Relaxed structures: amorphous Zn35Al27Si22In16 oxide

A learned potential made each cell by melting and quenching, and DFT then relaxed it at 0 K.

A cell of the glass, with its volume free (Al11In7O59Si9Zn14), relaxed in r2SCAN+rVV10:
100
Lattice="10.803 0 0 0 10.803 0 0 0 10.803" pbc="T T T"
In 5.774 9.965 0.117
In 6.978 5.004 0.274
Zn 3.794 3.711 0.383
O 2.666 8.273 0.474
O 1.762 4.074 0.556
Si 10.082 6.123 0.568
O 9.044 0.3 0.754
Al 10.785 0.865 0.867
O 1.787 1.124 1.068
O 5.161 4.848 1.235
O 8.551 6.101 1.184
O 7.078 9.102 1.545
O 4.072 2.267 1.833
O 0.317 6.062 1.772
O 4.512 10.015 1.813
Al 3.567 8.531 1.908
Al 8.585 9.877 1.912
O 7.582 2.545 2.032
Si 2.581 1.831 2.308
O 4.869 7.382 2.253
Al 1.394 4.779 2.435
O 9.779 8.731 2.437
O 10.256 1.644 2.458
Al 4.609 5.678 2.739
Zn 5.775 2.747 2.835
O 1.796 3.072 2.949
O 2.821 5.716 2.942
Al 6.189 8.35 2.898
Si 8.69 1.795 2.95
Zn 8.935 6.96 2.989
O 8.115 0.226 3.267
Zn 0.658 8.728 3.27
O 2.662 8.571 3.373
O 2.521 0.654 3.488
O 7.18 7.197 3.675
O 5.47 4.465 3.805
Zn 4.302 10.562 3.836
O 0.235 4.639 3.922
O 5.882 9.489 4.208
Zn 0.162 2.751 4.327
O 5.683 1.387 4.354
O 8.884 2.471 4.417
O 0.9 7.087 4.37
Al 2.719 7.054 4.361
Al 6.869 0.063 4.565
O 4.365 6.43 4.759
O 9.308 6.432 4.924
O 0.729 9.879 4.93
Si 1.838 0.261 4.975
Si 0.004 5.868 4.957
Si 5.18 5.116 5.309
O 1.118 1.578 5.564
Zn 7.506 7.063 5.552
O 3.197 10.667 5.741
O 7.673 0.157 6.095
Zn 5.175 2.239 6.057
O 4.278 4.004 6.116
O 2.489 7.716 6.087
O 6.501 5.5 6.158
In 8.428 2.101 6.421
O 0.665 5.568 6.403
Zn 0.72 8.521 6.387
O 10.213 3.083 6.697
O 6.762 2.921 7.212
O 7.388 8.094 7.248
Si 3.46 7.733 7.353
O 4.443 9.022 7.376
O 4.82 1.121 7.539
Al 10.662 4.547 7.521
Al 3.664 10.669 7.513
In 0.498 1.6 7.666
O 4.313 6.392 7.651
Zn 7.288 4.643 7.874
O 9.156 5.287 7.876
O 10.467 8.619 7.918
Zn 3.987 4.524 7.967
In 7.821 10.101 7.973
O 2.039 0.432 8.191
O 9.26 1.007 8.224
Zn 5.895 7.389 8.394
In 8.827 7.16 8.577
O 0.966 3.754 8.717
O 2.563 7.961 8.726
Zn 5.709 2.18 8.902
O 7.029 6.056 9.271
O 4.257 3.409 9.394
O 6.713 0.438 9.579
O 8.567 9.065 9.611
Al 10.375 9.011 9.682
O 3.798 10.176 9.709
O 7.228 3.299 9.911
Si 3.489 8.545 9.935
In 8.426 1.687 10.138
O 5.062 8.073 10.066
Zn 2.164 0.236 10.158
Si 0.569 3.695 10.315
O 10.336 7.313 10.299
O 10.635 2.225 10.472
O 10.144 4.73 10.514
O 0.417 10.261 10.537

A cell of the glass, with its volume free (Al11In7O60Si9Zn15), relaxed in r2SCAN+rVV10:
102
Lattice="10.8808 0 0 0 10.8808 0 0 0 10.8808" pbc="T T T"
Zn 2.18 3.992 0.008
O 9.056 7.042 0.048
O 9.228 1.509 0.17
O 3.973 6.146 0.181
In 8.895 9.104 0.201
In 7.57 5.556 0.521
O 10.703 10 0.6
Zn 3.898 7.963 0.684
O 5.938 4.309 0.905
O 0.877 6.728 0.973
Al 0.895 8.571 1.015
In 5.657 10.562 1.06
Zn 6.776 2.588 1.293
Zn 9.923 2.783 1.472
O 0.478 4.163 1.483
Al 4.449 4.981 1.489
O 2.533 9.039 1.474
O 3.225 3.768 1.585
O 7.618 9.823 1.638
O 0.603 1.477 1.862
O 8.299 3.66 2.003
Si 0.479 5.651 2.144
O 7.173 6.895 2.311
Zn 1.945 2.702 2.449
O 6.468 1 2.539
O 4.968 8.608 2.471
O 0.127 8.73 2.644
Zn 10.746 10.732 2.613
O 9.931 5.994 2.765
O 4.708 6.026 2.856
Si 7.568 10.755 3.048
Si 5.724 7.241 3.092
Al 3.314 9.219 3.08
O 1.687 5.688 3.241
O 9.048 0.432 3.437
Al 8.498 6.579 3.498
O 3.393 10.842 3.599
Zn 8.124 3.606 3.868
O 2.816 8 4.194
Al 10.607 8.431 4.284
O 6.934 9.942 4.264
O 2.25 2.543 4.36
O 8.901 8.049 4.416
Si 2.044 6.641 4.509
O 7.965 5.363 4.617
O 6.189 7.407 4.642
Al 3.285 1.113 4.87
O 0.268 9.953 4.917
O 0.551 7.103 5.082
O 7.878 2.354 5.229
Zn 0.635 2.789 5.287
O 4.596 2.088 5.442
Zn 3.625 3.929 5.373
Al 7.47 8.664 5.379
Zn 8.862 0.746 5.456
O 2.783 5.727 5.622
O 5.388 4.794 5.677
Al 6.783 5.898 5.854
O 2.272 0.373 6.243
O 10.685 1.24 6.185
Si 0.697 10.742 6.234
In 6.274 3.001 6.276
O 0.33 4.296 6.292
O 8.223 10.049 6.495
Zn 0.031 6.144 6.677
O 7.454 7.37 6.656
O 7.379 4.755 7.256
Zn 3.21 6.545 7.285
O 2.782 3.039 7.354
O 0.436 9.807 7.556
O 1.41 7.299 7.697
O 9.361 3.148 7.964
O 6.178 9.379 7.997
Si 7.575 10.193 7.987
In 0.592 3.312 8.096
O 5.399 2.861 8.233
O 9.628 5.896 8.162
Si 8.61 4.588 8.277
In 2.649 0.898 8.386
O 7.356 0.907 8.37
Si 3.881 3.478 8.497
O 4.041 5.074 8.514
O 4.314 7.596 8.464
Zn 7.34 7.582 8.513
Si 1.325 8.74 8.455
O 4.561 0.296 8.595
O 2.695 9.584 8.692
Al 4.557 9.356 8.812
Al 5.785 1.386 9.117
O 0.846 1.491 9.109
O 8.45 9.356 9.089
Zn 8.658 2.146 9.447
Al 4.826 6.29 9.522
O 1.049 4.699 9.558
O 3.354 2.723 9.819
O 6.5 6.56 9.839
O 8.287 4.3 9.858
In 10.767 6.34 9.942
O 0.73 8.311 9.916
O 4.92 9.269 10.574
Zn 0.179 0.874 10.779
O 6.086 1.37 10.801

A cell of the glass, with its volume free (Al12In6O60Si9Zn15), relaxed in r2SCAN+rVV10:
102
Lattice="10.6512 0 0 0 10.6512 0 0 0 10.6512" pbc="T T T"
O 4.309 7.273 0.016
O 5.021 2.461 0.181
O 10.281 9.476 0.173
Zn 8.262 6.569 0.304
O 1.667 7.11 0.441
O 3.183 10.221 0.357
Al 9.772 3.791 0.782
Si 0.253 6.431 0.857
O 8.375 4.779 1.029
In 6.763 3.543 1.052
In 5.036 0.497 1.179
Al 5.264 6.202 1.159
O 6.657 7.367 1.24
O 7.7 9.854 1.157
O 1.912 2.463 1.442
In 3.034 8.356 1.428
O 0.385 4.97 1.589
O 9.749 7.27 1.61
Zn 3.725 3.323 1.885
Zn 8.837 1.086 1.994
Si 6.851 8.77 2.068
Zn 10.536 8.99 2.068
O 6.954 1.73 2.229
O 5.326 4.643 2.151
O 10.023 2.781 2.262
O 5.374 9.458 2.324
Al 1.179 3.663 2.569
O 4.278 6.993 2.61
O 4.213 1.522 2.971
O 2.687 4.502 2.995
O 1.506 8.161 2.951
O 9.953 10.506 3.096
O 7.665 8.476 3.367
In 4.268 5.331 4.016
Zn 4.327 8.318 4.045
Zn 9.536 3.141 4.135
Zn 6.903 1.588 4.187
Si 3.946 0.728 4.34
O 3.188 9.944 4.307
O 0.801 3.517 4.352
O 9.933 7.18 4.491
Al 0.976 7.446 4.453
Si 9.808 0.14 4.71
O 8.813 1.45 4.74
Al 8.487 8.156 4.799
O 6.101 5.412 5.045
O 5.463 0.442 5.067
O 8.492 4.298 5.198
O 5.832 8.607 5.224
O 0.619 0.391 5.438
O 1.473 5.846 5.442
O 6.232 2.876 5.5
Si 1.716 4.177 5.545
O 3.9 6.879 5.503
O 9.059 9.629 5.524
O 3.139 1.355 5.626
O 3.356 4.073 5.6
Si 6.99 4.293 5.812
Zn 9.358 5.897 5.842
O 1.662 8.382 5.837
Al 2.227 10.113 5.992
O 7.903 7.259 6.209
Si 5.522 9.827 6.189
Zn 5.875 6.951 6.278
Al 2.502 6.966 6.523
In 4.485 2.653 6.667
O 1.211 3.433 6.911
O 4.051 9.72 6.926
Zn 0.638 1.564 7.021
O 6.757 9.908 7.251
O 6.996 4.549 7.413
O 10.095 5.661 7.51
Zn 8.431 8.457 7.604
O 1.798 10.63 7.767
O 9.537 2.19 7.924
O 5.266 1.353 8.109
O 5.405 6.8 8.137
Zn 10.413 3.988 8.22
O 1.989 6.726 8.188
O 10.288 8.469 8.158
O 4.583 3.926 8.412
Al 0.188 6.855 8.503
Al 6.573 0.3 8.634
Al 5.891 5.193 8.608
In 3.626 0.038 8.913
Zn 0.58 9.813 9.148
O 8.298 0.262 9.262
Si 9.37 1.572 9.41
O 2.852 2.107 9.409
O 7.811 8.114 9.531
Zn 5.787 8.062 9.595
O 0.229 1.052 9.816
Si 3.981 3.258 9.779
Zn 2.917 6.19 9.806
O 5.602 10.107 9.85
O 10.229 6.196 10.027
O 0.263 3.557 10.054
O 6.093 5.204 10.349
Al 8.618 9.429 10.379
Al 1.392 2.263 10.453
O 8.662 2.368 10.646
O 3.272 4.446 10.588

A cell of the glass, with its volume free (Al11In7O59Si9Zn14), relaxed in r2SCAN+rVV10:
100
Lattice="10.5589 0 0 0 10.5589 0 0 0 10.5589" pbc="T T T"
O 2.762 3.26 0.115
O 9.069 7.473 0.094
In 8.289 1.131 0.25
In 4.911 3.019 0.506
Zn 1.294 9.733 0.482
Al 1.738 4.559 0.753
O 5.512 9.714 1.048
O 2.026 0.828 1.065
O 2.352 8.235 1.229
Zn 4.377 6.61 1.422
O 8.074 5.263 1.455
Si 9.522 8.108 1.542
O 10.219 9.544 1.501
O 5.341 4.877 1.621
O 2.531 5.742 1.842
O 0.156 6.982 1.945
O 0.533 4.025 2.005
O 8.864 1.421 2.193
O 4.447 2.021 2.342
Si 1.787 7.155 2.271
Si 6.791 4.773 2.363
O 8.265 8.183 2.528
Al 2.833 1.004 2.646
Si 5.203 9.362 2.557
O 6.93 3.198 2.714
Zn 9.777 5.428 2.815
O 4.985 7.761 2.817
Zn 10.219 0.217 3.003
O 3.872 10.13 3.151
Zn 5.96 1.403 3.518
O 2.331 2.629 3.455
Al 8.582 2.618 3.512
Si 0.963 3.512 3.535
O 6.411 10.009 3.513
O 1.492 0.136 3.673
O 6.732 5.76 3.684
O 2.066 7.456 3.815
O 10.395 2.411 4.011
Zn 4.025 3.42 3.969
Al 7.869 9.1 3.996
O 8.732 4.345 4.074
O 9.73 6.804 4.371
O 1.228 4.725 4.523
Zn 5.203 6.817 4.554
O 9.217 10.067 4.618
Al 8.135 6.299 4.741
O 7.48 1.968 4.825
In 2.768 9.238 4.769
O 4.614 1.81 5.107
O 7.284 7.856 5.113
Zn 0.871 1.254 5.244
O 4.836 4.741 5.164
In 6.875 3.92 5.371
In 0.866 6.54 5.495
O 4.535 8.217 5.742
O 2.414 0.458 6.117
O 7.805 5.537 6.304
O 1.745 8.24 6.322
Si 3.684 1.44 6.399
Al 9.117 10.444 6.36
Zn 6.492 1.306 6.603
O 10.092 1.385 6.713
O 7.417 10.266 6.679
In 6.464 8.407 7.023
O 4.701 0.464 7.25
O 3.209 2.726 7.206
O 6.315 3.131 7.236
Zn 3.401 7.519 7.245
In 4.355 4.411 7.28
O 2.602 5.653 7.415
O 10.46 6.077 7.373
O 9.942 9.485 7.525
Al 8.74 6.032 7.683
O 5.279 6.602 7.788
Zn 1.287 9.555 7.798
O 0.53 3.485 7.986
Si 10.48 2.035 8.209
Al 1.102 5.081 8.213
O 8.186 7.63 8.172
O 3.109 9.198 8.488
Si 4.343 10.242 8.685
Zn 7.421 3.331 8.846
O 5.664 9.324 8.797
O 1.073 1.14 8.996
Al 9.386 8.716 9.047
O 9.097 2.08 9.076
O 8.34 5.046 9.092
O 5.13 4.558 9.34
Si 5.197 6.198 9.374
O 0.62 8.626 9.549
O 3.945 0.915 9.667
O 1.199 5.493 9.934
Zn 2.029 7.342 9.924
O 8.322 9.836 9.968
Al 2.385 1.616 10.093
O 3.894 6.805 10.096
O 6.428 6.805 10.284
O 6.694 2.353 10.351
Zn 6.677 8.894 10.391
Al 8.025 6.073 10.456

A cell of the glass, with its volume free (Al11In7O59Si9Zn14), relaxed in r2SCAN+rVV10:
100
Lattice="10.777 0 0 0 10.777 0 0 0 10.777" pbc="T T T"
O 9.302 1.069 0.018
O 4.813 5.077 0.146
O 2.765 6.972 0.241
O 8.962 8.576 0.222
O 10.109 6.14 0.435
Si 2.09 8.379 0.375
O 3.488 1.271 0.529
O 1.013 0.235 0.575
Al 5.214 0.94 0.586
Si 8.721 6.965 0.717
O 3.134 9.524 0.869
Si 2.502 0.223 1.24
Si 9.565 2.014 1.348
O 0.008 3.062 1.277
In 3.779 3.782 1.323
O 6.002 10.403 1.334
O 5.635 2.439 1.507
O 8.144 2.756 1.506
O 0.937 8.368 1.601
In 10.069 9.827 1.607
Zn 0.065 6.606 2.308
O 8.83 7.081 2.347
O 1.425 5.274 2.423
O 9.826 0.973 2.562
Si 6.432 9.788 2.726
Al 6.898 2.754 2.822
O 2.784 2.887 2.803
O 2.483 0.23 2.875
O 6.101 8.196 2.964
O 8.101 9.866 2.965
Zn 0.869 3.474 3.141
O 4.464 5.253 3.122
O 7.043 4.507 3.175
Zn 1.74 9.258 3.423
In 2.712 6.063 3.753
O 10.67 9.723 3.776
Al 2.723 1.62 4.007
O 7.661 1.626 4.049
Si 5.651 4.596 3.985
In 7.858 7.783 4.045
O 5.631 10.441 3.998
O 5.373 2.983 4.111
Al 9.2 0.141 4.194
O 10.092 4.224 4.233
O 3.037 8.101 4.184
O 0.02 6.892 4.378
O 1.257 2.217 4.714
Zn 4.912 8.66 4.689
Zn 8.974 2.798 5.007
Si 10.1 5.599 5.07
O 8.496 6.081 5.239
In 5.8 1.33 5.3
O 3.652 1.031 5.396
O 5.909 5.338 5.433
Zn 10.617 8.66 5.474
O 8.772 9.363 5.463
O 9.737 1.128 5.634
O 6.522 8.076 5.74
O 2.613 5.754 5.795
Si 7.346 5.285 6.194
Zn 2.779 7.608 6.229
O 7.956 3.788 6.355
O 10.685 5.424 6.58
Al 7.418 9.345 6.621
In 0.716 1.769 6.653
O 4.231 8.722 6.743
Zn 3.39 10.367 6.748
O 6.583 0.08 6.846
O 1.171 8.551 6.824
Al 1.612 5.104 7.083
O 5.376 2.305 7.238
Zn 3.53 2.438 7.326
O 1.943 3.428 7.317
O 7.401 6.013 7.622
Zn 5.707 7.57 7.636
O 2.328 0.709 7.792
Al 6.419 1.253 8.178
Zn 9.316 5.892 8.208
Zn 8.325 3.566 8.287
O 7.355 8.698 8.262
O 8.153 1.635 8.446
Al 0.943 7.789 8.4
O 1.895 6.247 8.459
O 9.993 7.58 8.586
O 0.042 1.646 8.694
O 9.599 10.192 8.816
O 4.86 6.384 8.873
O 9.943 4.291 8.986
Si 9.442 0.96 9.158
Al 8.809 8.715 9.207
Zn 1.34 0.189 9.366
O 6.86 4.063 9.395
O 1.476 8.872 9.693
O 5.941 1.191 9.829
Al 6.148 5.582 9.874
Al 3.414 5.811 9.885
O 2.468 4.316 10.396
In 0.45 4.469 10.557
O 7.452 6.511 10.641
Zn 6.88 2.864 10.767

A cell of the glass, with its volume free (Al12In6O60Si9Zn15), relaxed in r2SCAN+rVV10:
102
Lattice="10.8355 0 0 0 10.8355 0 0 0 10.8355" pbc="T T T"
Al 3.426 0.202 0.127
O 5.18 0.467 0.27
O 2.658 1.764 0.291
O 0.307 9.225 0.25
O 7.798 9.482 0.255
O 7.264 3.025 0.45
Zn 10.643 4.032 0.721
Si 2.983 3.243 0.814
Zn 3.899 7.798 0.806
Al 8.657 1.861 0.978
O 2.976 9.753 1.224
O 9.84 0.622 1.258
O 1.956 7.181 1.345
Zn 5.77 1.881 1.402
O 9.607 7.454 1.36
O 1.625 3.841 1.526
Al 1.462 8.892 1.506
In 9.363 9.511 1.639
O 4.363 3.162 1.719
O 9.676 3.005 1.937
Al 1.684 5.591 2.011
O 5.027 6.851 2.098
Zn 4.922 4.946 2.211
O 8.251 5.425 2.193
O 7.436 1.562 2.408
Si 9.478 6.377 2.529
O 0.072 5.527 2.731
Zn 10.561 1.426 2.85
O 0.49 9.302 2.899
In 7.974 3.647 3.092
O 2.997 5.313 3.098
O 4.894 9.044 3.455
O 8.448 10.032 3.516
O 6.028 4.186 3.635
Si 5.254 7.522 3.602
Zn 3.889 10.572 3.78
Al 7.692 0.688 4.046
O 3.45 1.574 4.017
O 9.476 7.025 4.034
O 6.717 7.21 4.255
O 0.551 0.817 4.396
O 5.888 0.869 4.457
O 8.854 2.03 4.485
Zn 8.253 8.44 4.537
Al 0.771 9.918 4.501
Zn 4.862 2.819 4.568
Si 3.122 5.529 4.688
O 4.422 6.545 4.777
O 2.506 9.544 4.879
In 10.659 5.643 5.076
In 1.924 2.242 5.226
O 0.172 3.506 5.204
O 8.637 4.435 5.162
O 1.848 6.467 5.183
O 3.162 4.087 5.385
In 6.597 5.36 5.408
Si 9.46 3.053 5.621
Al 1.983 8.124 5.824
O 0.333 8.768 5.845
Si 5.984 0.338 6.008
O 7.6 0.355 6.004
O 5.863 3.568 6.164
O 5.275 9.734 6.315
O 8.375 8.602 6.432
O 2.289 1.01 6.855
Zn 6.487 8.341 6.935
Zn 3.353 10.251 6.851
O 10.273 5.978 7.034
O 6.675 6.471 7.129
O 5.249 1.221 7.165
O 9.431 2.657 7.175
Zn 9.969 7.842 7.248
O 2.972 8.339 7.244
Zn 8.681 10.29 7.272
Al 5.366 3.05 7.737
O 10.106 0.117 8.262
O 3.649 3.014 8.323
O 2.755 5.958 8.293
Al 2.488 1.685 8.478
Al 10.216 1.828 8.536
Zn 10.008 5.074 8.6
O 6.994 9.611 8.614
O 5.388 4.694 8.744
Si 2.631 7.527 8.668
Al 6.705 5.841 8.752
O 0.952 2.346 8.933
O 6.595 2.292 8.875
O 1.041 7.914 8.865
Al 3.635 4.672 9.004
O 3.389 0.206 9.14
In 5.651 0.283 9.119
O 8.012 4.607 9.073
O 9.246 8.231 9.161
Zn 0.112 9.645 9.28
Si 7.681 3.151 9.717
O 6.879 7.213 9.792
O 3.683 8 9.785
Si 7.74 8.584 9.773
O 9.086 2.275 9.906
O 10.713 5.344 10.288
Zn 10.678 7.268 10.47
O 3.315 4.499 10.682
